Relaxed structures from a DFT study of an O vacancy near the interface of amorphous Al2O3 on bixbyite In2O3(001)

They can include metastable forms and reference structures, such as a clean host or a free molecule. Learned potentials proposed many of the starting structures, and made any amorphous part.

A periodic cell (Al88In96O275), relaxed in HSE06:
459
Lattice="10.1571 10.1571 0 -10.1571 10.1571 0 0 0 26.5713" pbc="T T T"
O -3.714 3.994 0.175
O -3.715 14.151 0.175
O 1.945 4.495 0.257
O 1.947 14.649 0.257
O -6.285 9.491 0.359
O 3.87 9.491 0.363
In -7.476 7.781 0.952
In 2.68 7.782 0.956
In -2.287 2.692 1.124
In 0.087 4.952 1.088
In 7.613 7.762 1.149
In 0.213 9.84 1.08
In -2.287 12.847 1.121
In 0.087 15.11 1.085
In 0.213 19.999 1.076
In 2.711 2.794 1.243
In -2.543 7.76 1.15
In -4.866 10.733 1.25
In 2.712 12.95 1.246
In -4.8 5.439 1.274
In 5.357 5.44 1.274
In 5.291 10.734 1.252
O -0.843 1.246 2.102
O 1.197 6.433 2.145
O -3.842 9.096 2.134
O 6.314 9.096 2.133
O -0.845 11.401 2.103
O 1.199 16.589 2.14
O -5.967 14.208 2.242
O 4.192 14.206 2.245
O -6.148 6.798 2.331
O 4.008 6.801 2.337
O -8.44 9.173 2.414
O 1.716 9.172 2.421
O -1.417 4.136 2.485
O -3.358 6.348 2.53
O -1.08 8.667 2.478
O -1.416 14.292 2.481
O -3.358 16.505 2.528
O -1.078 18.826 2.474
O -6.495 11.502 2.552
O 3.665 11.503 2.558
O -3.66 11.889 2.63
O 6.498 11.891 2.632
O 1.371 3.636 2.684
O 1.372 13.793 2.685
In 2.652 5.248 3.322
In -2.333 10.284 3.329
In 7.828 10.287 3.327
In 2.654 15.404 3.32
In 0.489 17.92 3.648
In -0.177 2.677 3.688
In -4.633 7.768 3.673
In 0.483 7.761 3.654
In 5.524 7.769 3.674
In -0.178 12.833 3.685
In -5.244 12.838 3.764
In 4.916 12.841 3.77
In -7.491 10.316 3.997
In 2.666 10.317 3.999
In -2.362 5.228 4.066
In -2.36 15.383 4.061
O 1.353 1.706 4.839
O -1.047 6.811 4.808
O -6.148 8.729 4.759
O 4.012 8.732 4.781
O 6.796 9.193 4.848
O 1.349 11.86 4.837
O -3.713 13.838 4.822
O 6.444 13.841 4.83
O -1.041 16.965 4.796
O 3.658 4.137 4.911
O 1.732 6.363 4.884
O -3.365 9.192 4.856
O -1.411 11.433 4.866
O 8.75 11.435 4.868
O 3.66 14.296 4.917
O 1.734 16.519 4.879
O -3.834 6.44 5.237
O 6.327 6.439 5.233
O -8.9 9.114 5.206
O 1.259 9.114 5.213
O -0.948 4.038 5.261
O -6.057 11.495 5.28
O 4.099 11.493 5.286
O -0.95 14.193 5.258
In 0.161 0.501 6.226
In -2.374 2.701 6.232
In 2.689 2.709 6.234
In 0.159 5.59 6.228
In -7.481 7.78 6.217
In -2.401 7.782 6.215
In 2.67 7.782 6.221
In 7.775 7.784 6.197
In -4.928 9.97 6.212
In 5.243 9.975 6.209
In 0.149 10.656 6.222
In -2.38 12.854 6.229
In 2.686 12.866 6.23
In -4.93 15.05 6.232
In 5.223 15.059 6.247
In 0.164 15.745 6.222
O 1.274 4.058 7.212
O -6.058 6.439 7.2
O 4.101 6.432 7.182
O -0.975 9.124 7.176
O -3.816 11.521 7.182
O 6.351 11.519 7.178
O 1.272 14.21 7.207
O -0.965 19.283 7.174
O -6.513 9.208 7.544
O -1.416 16.521 7.548
O -1.034 1.732 7.639
O -3.358 4.125 7.559
O -1.42 6.366 7.557
O 1.343 6.825 7.65
O -3.748 8.757 7.623
O 6.427 8.751 7.599
O 3.67 9.191 7.612
O -8.437 11.447 7.588
O 1.71 11.44 7.579
O -1.041 11.889 7.635
O -3.357 14.282 7.553
O 1.341 16.976 7.643
O -6.129 13.831 7.677
O 4.027 13.818 7.683
In 2.685 5.253 8.442
In -2.403 10.329 8.403
In 7.761 10.329 8.405
In 2.685 15.404 8.439
In 4.901 7.751 8.695
In 0.499 2.713 8.767
In -5.295 7.799 8.752
In -0.205 7.79 8.763
In -4.584 12.865 8.777
In 0.49 12.873 8.76
In 5.575 12.855 8.775
In -0.2 17.946 8.757
In -2.388 5.249 9.094
In -7.478 10.329 9.108
In 2.648 10.341 9.102
In -2.377 15.4 9.084
O -3.744 6.827 9.832
O 6.427 6.823 9.825
O -1.04 3.673 9.872
O 1.353 8.781 9.889
O -1.426 9.217 9.927
O 8.73 9.214 9.926
O -3.364 11.449 9.939
O 6.785 11.443 9.935
O 4.005 11.833 9.926
O -6.141 11.895 9.931
O -1.045 13.829 9.869
O 1.33 18.926 9.887
O 1.717 4.147 9.985
O 3.655 6.458 9.953
O 1.711 14.289 9.982
O 3.633 16.553 9.961
O -3.793 4.067 10.298
O -0.966 6.444 10.328
O -6.072 9.16 10.314
O -3.789 14.231 10.296
O -0.956 16.595 10.321
O 1.253 1.375 10.355
O 1.227 11.542 10.353
In -2.386 2.713 11.278
In 2.679 2.693 11.346
In 0.137 4.896 11.303
In -4.913 5.61 11.275
In 5.256 5.615 11.281
In -7.476 7.83 11.301
In -2.439 7.801 11.273
In 7.738 7.787 11.27
In 2.707 7.882 11.328
In 0.103 10.018 11.308
In 5.157 10.649 11.326
In -4.966 10.699 11.324
In -2.381 12.88 11.284
In 0.14 15.042 11.304
In 0.118 20.166 11.299
In 2.669 12.841 11.353
O -3.873 9.148 12.223
O 6.265 9.112 12.199
O -6.028 14.211 12.161
O 4.129 14.198 12.159
O 1.25 6.458 12.335
O 1.233 16.594 12.348
O -0.993 1.377 12.372
O -0.997 11.538 12.384
O -1.413 4.125 12.63
O -3.364 6.374 12.595
O -1.075 8.781 12.627
O 6.393 11.944 12.614
O -3.747 11.979 12.632
O -1.405 14.284 12.634
O -3.354 16.525 12.597
O -1.071 18.94 12.626
O 1.347 3.666 12.743
O -6.132 6.879 12.679
O 4.035 6.882 12.682
O -8.484 9.199 12.656
O 1.654 9.22 12.671
O 1.349 13.816 12.75
O -6.542 11.475 12.842
O 3.597 11.48 12.859
In 2.73 5.281 13.378
In -2.495 10.293 13.433
In 7.661 10.289 13.417
In 2.734 15.434 13.382
In 0.379 7.759 13.787
In 0.385 17.914 13.786
In -0.172 2.733 13.908
In -4.642 7.747 13.924
In 5.513 7.742 13.938
In -5.243 12.894 13.858
In -0.169 12.89 13.917
In 4.914 12.888 13.855
In -2.292 5.315 14.142
In -2.287 15.469 14.147
In -7.597 10.221 14.279
In 2.556 10.225 14.296
O 3.812 4.248 14.804
O 3.823 14.41 14.808
O -1.246 6.987 14.853
O -3.179 8.955 14.876
O 6.982 8.955 14.864
O -1.245 17.147 14.852
O 4.162 9.05 14.989
O -5.993 9.051 14.978
O 1.052 1.409 15.068
O -3.446 3.567 15.08
O 1.047 11.567 15.084
O -3.444 13.728 15.088
O -4.042 6.143 15.242
O 6.112 6.142 15.247
O 2.139 6.277 15.248
O -1.49 11.279 15.205
O 8.668 11.279 15.194
O -4.363 11.403 15.207
O 5.792 11.401 15.209
O -0.821 4.164 15.321
O -0.82 14.322 15.327
O 2.14 16.434 15.25
O 1.097 8.896 15.438
O 1.099 19.057 15.43
Al -2.912 12.158 15.792
Al 7.246 12.155 15.787
Al -2.163 8.066 15.945
Al 7.998 8.072 15.941
Al -0.022 0.172 16.082
Al -5.382 10.29 16.084
Al -0.026 10.328 16.093
Al 4.773 10.292 16.092
Al -4.137 4.737 16.246
O -6.824 11.311 16.245
Al 3.047 4.925 16.279
O 3.331 11.31 16.257
Al -4.132 14.896 16.256
Al 3.049 15.081 16.281
O 1.594 3.861 16.413
O 1.596 14.019 16.416
Al 1.913 2.083 16.716
Al 0.047 4.767 16.711
Al 1.661 7.291 16.664
Al 1.909 12.24 16.726
Al 0.049 14.925 16.716
Al 1.664 17.445 16.666
O -1.025 9.055 16.92
O -1.021 19.216 16.913
O 4.626 14.249 17.119
O -5.532 14.25 17.117
O 0.101 6.497 17.187
O 0.101 16.656 17.188
O -2.706 4.874 17.391
O -3.098 7.601 17.358
O 7.064 7.605 17.355
O -2.701 15.033 17.395
O 0.635 1.068 17.522
O 0.632 11.224 17.533
O 2.844 6.114 17.637
O -4.589 9.895 17.585
O 5.571 9.895 17.587
O -2.86 12.217 17.56
O 7.3 12.214 17.556
O 2.845 16.271 17.639
O 1.457 8.488 18.025
O 1.46 18.647 18.022
O -0.4 3.932 18.307
O -0.398 14.09 18.312
Al -2.165 3.473 18.408
Al -2.571 6.318 18.4
Al -0.299 8.135 18.357
Al -2.164 13.631 18.412
Al -2.565 16.48 18.399
Al -0.297 18.295 18.353
O 2.449 2.77 18.46
O 2.449 12.928 18.465
Al -4.305 8.295 18.578
Al 5.854 8.295 18.578
Al -5.99 13.358 18.558
Al 4.168 13.358 18.559
Al -3.652 10.97 18.719
Al 6.507 10.97 18.72
O -6.016 7.989 18.976
O 4.142 7.989 18.974
Al 1.093 3.586 19.341
Al -7.56 8.708 19.349
Al 2.599 8.707 19.349
Al -9.396 10.86 19.263
Al 0.759 10.857 19.271
Al 1.094 13.742 19.347
Al 3.355 6.215 19.393
O -3.947 6.593 19.402
O 6.213 6.593 19.399
O -1.259 6.951 19.446
O -5.151 11.97 19.381
O 5.008 11.97 19.381
Al 3.357 16.373 19.394
O -1.255 17.113 19.446
O -3.34 9.407 19.597
O 6.82 9.407 19.597
O -0.419 9.534 19.605
O -0.417 19.695 19.599
O -3.222 3.905 19.723
O 4.288 4.564 19.655
O -3.223 14.062 19.725
O 4.288 14.721 19.656
O -7.7 10.416 19.763
O 2.457 10.415 19.766
O -2.443 11.599 20.047
O 7.715 11.6 20.047
O 0.299 2.191 20.156
O 1.88 4.878 20.241
O 0.299 12.347 20.162
O 1.882 15.033 20.247
O 2.117 7.322 20.306
O 2.114 17.479 20.305
Al -4.213 5.313 20.596
Al -4.212 15.471 20.595
Al -1.92 9.832 20.656
Al 8.241 9.832 20.654
Al -6.226 11.174 20.776
Al 3.931 11.174 20.777
Al -3.669 12.726 20.92
Al 6.488 12.726 20.919
O -5.87 6.261 21.215
O 4.289 6.261 21.213
Al -1.589 6.783 21.251
Al -1.588 16.941 21.252
Al 3.692 4.245 21.414
Al 3.69 14.402 21.415
O -7.057 12.638 21.509
O 3.1 12.637 21.51
Al -0.898 2.265 21.55
Al 1.67 6.162 21.638
Al -0.898 12.421 21.555
Al 1.67 16.32 21.639
O -2.846 5.677 21.734
O -4.626 11.389 21.738
O 5.532 11.389 21.738
O -2.845 15.835 21.733
O -2.258 8.371 21.796
O 7.902 8.373 21.796
O -6.416 9.502 21.78
O 3.742 9.502 21.782
O -4.707 14.106 21.788
O 5.45 14.106 21.788
O -0.099 6.12 21.996
O -0.976 10.692 22.015
O 9.183 10.693 22.012
O -0.099 16.277 21.997
O -2.399 2.946 22.11
O -2.399 13.103 22.111
Al -6.167 7.72 22.195
Al 3.99 7.72 22.193
O 0.145 3.391 22.487
O 0.146 13.547 22.492
O 2.49 4.677 22.679
O 2.491 14.832 22.684
Al 1.823 2.863 22.806
Al 1.824 13.019 22.808
O 2.407 7.351 22.867
O 2.407 17.507 22.868
O -8.656 11.137 22.951
O 1.501 11.135 22.951
Al -3.211 4.244 23.086
Al -3.212 14.401 23.086
Al -7.213 10.163 23.209
Al 2.945 10.162 23.21
Al -3.212 8.308 23.34
Al 6.945 8.309 23.338
Al 0.013 0.09 23.404
Al -0.185 4.958 23.395
Al 0.013 10.245 23.405
Al -0.185 15.115 23.396
O -4.928 7.739 23.483
O 5.229 7.739 23.483
Al -4.422 11.359 23.482
Al 5.735 11.359 23.482
O 0.126 8.586 23.965
O -3.251 10.034 23.982
O 6.906 10.035 23.982
O 0.125 18.744 23.963
O -6.04 11.087 24.132
O 4.117 11.087 24.133
O -1.713 4.697 24.162
O -4.02 5.397 24.179
O -3.99 12.898 24.175
O 6.167 12.898 24.176
O -1.714 14.854 24.162
O -4.021 15.554 24.179
O -2.198 7.411 24.441
O -2.199 17.568 24.441
Al 1.77 7.71 24.545
Al 1.77 17.868 24.546
O 1.642 3.163 24.586
O 0.87 5.881 24.557
O 1.646 13.316 24.589
O 0.871 16.036 24.557
O -7.648 9.359 24.662
O 2.51 9.359 24.663
O -0.661 1.065 24.783
O -0.66 11.221 24.785
Al -5.32 6.356 24.898
Al 4.837 6.357 24.898
Al 2.326 15.022 25.149
Al 2.324 4.869 25.15
Al -2.649 5.836 25.243
Al -2.65 15.994 25.243
O 4.106 4.592 25.288
O 4.107 14.749 25.29
Al -0.693 7.797 25.404
Al -2.224 10.515 25.379
Al 7.932 10.517 25.379
Al -0.694 17.955 25.403
O 3.146 6.822 25.465
O 3.147 16.979 25.466
Al 0.47 2.265 25.579
Al 0.472 12.42 25.581
Al -4.892 13.436 25.583
Al 5.265 13.435 25.584
Al -6.925 10.642 25.756
Al 3.232 10.641 25.758
O -4.123 6.724 26.296
O 6.032 6.725 26.296
O 0.89 8.089 26.337
O -1.533 9.162 26.323
O 8.624 9.164 26.321
O 0.89 18.246 26.333
O -5.94 12.172 26.44
O 4.218 12.172 26.442
O -1.357 6.359 26.542
O -8.564 11.342 26.533
O -3.205 11.324 26.529
O 1.593 11.34 26.536
O 6.952 11.325 26.531
O -1.358 16.517 26.541
O -0.574 3.228 26.567
O -0.574 13.384 26.566
